Relaxed structures: Im-3m V(100) on I41/amd Mg2NF(001)

2 cells of V(100) on 1 of Mg2NF(001), with [011] along [100]; the film is strained by −1.3% and −1.3% in the plane and +1.5% along its normal. The learned potential PET-MAD placed the film on the substrate, for up to three pairs of terminations. DFT then relaxed up to 6 Å on each side of the interface, with the rest of the substrate held and the rest of the film rigid, and the same atoms of each slab alone.

The interface (F8Mg16N8V16), relaxed in r2SCAN+rVV10:
48
Lattice="4.1561 0 0 0 4.1561 0 0 0 43.2" pbc="T T F"
Mg 2.074 2.078 6.609
F 4.154 2.078 6.67
N 2.074 0 6.939
Mg 4.153 4.154 7.197
Mg 2.076 4.155 9.036
N 4.155 0 9.412
F 2.077 2.076 9.469
Mg 4.154 2.077 9.801
Mg 0 0 11.543
F 2.078 0 11.912
N 0 2.078 11.912
Mg 2.078 2.078 12.281
Mg 0 2.078 14.04
F 0 0 14.409
N 2.078 2.078 14.409
Mg 2.078 0 14.777
Mg 2.078 2.078 16.536
N 2.078 0 16.905
F 0 2.078 16.905
Mg 0 0 17.274
Mg 2.078 0 19.033
N 0 0 19.402
F 2.078 2.078 19.402
Mg 0 2.078 19.77
Mg 0.001 0 21.571
N 0.001 2.078 21.874
F 2.079 0 22.04
Mg 2.079 2.078 22.198
F 0.001 0 24.01
Mg 0.001 2.078 24.093
N 2.079 2.078 24.318
Mg 2.079 0 24.516
V 2.08 2.078 26.306
V 0.001 0.001 26.629
V 2.083 0 27.723
V 0.005 2.078 27.763
V 0.008 0 29.28
V 2.086 2.078 29.325
V 2.089 0.001 30.82
V 0.011 2.079 30.818
V 0.012 0 32.268
V 2.09 2.078 32.268
V 0.01 2.077 33.812
V 2.088 4.155 33.812
V 2.088 2.073 35.323
V 0.009 4.151 35.323
V 0.006 2.07 36.692
V 2.084 4.148 36.692

The strained slab of Im-3m V(100) alone (V16), relaxed in r2SCAN+rVV10:
16
Lattice="4.1561 0 0 0 4.1561 0 0 0 24" pbc="T T F"
V 2.086 2.072 6.912
V 0.008 4.15 6.912
V 0.012 2.076 8.237
V 2.091 4.155 8.237
V 0.015 0.001 9.745
V 2.093 2.079 9.745
V 2.095 0.003 11.286
V 0.017 2.081 11.286
V 0.018 0.004 12.732
V 2.096 2.082 12.732
V 2.095 0.003 14.276
V 0.017 2.081 14.276
V 2.094 2.077 15.787
V 0.016 4.155 15.787
V 0.012 2.074 17.156
V 2.09 4.152 17.156
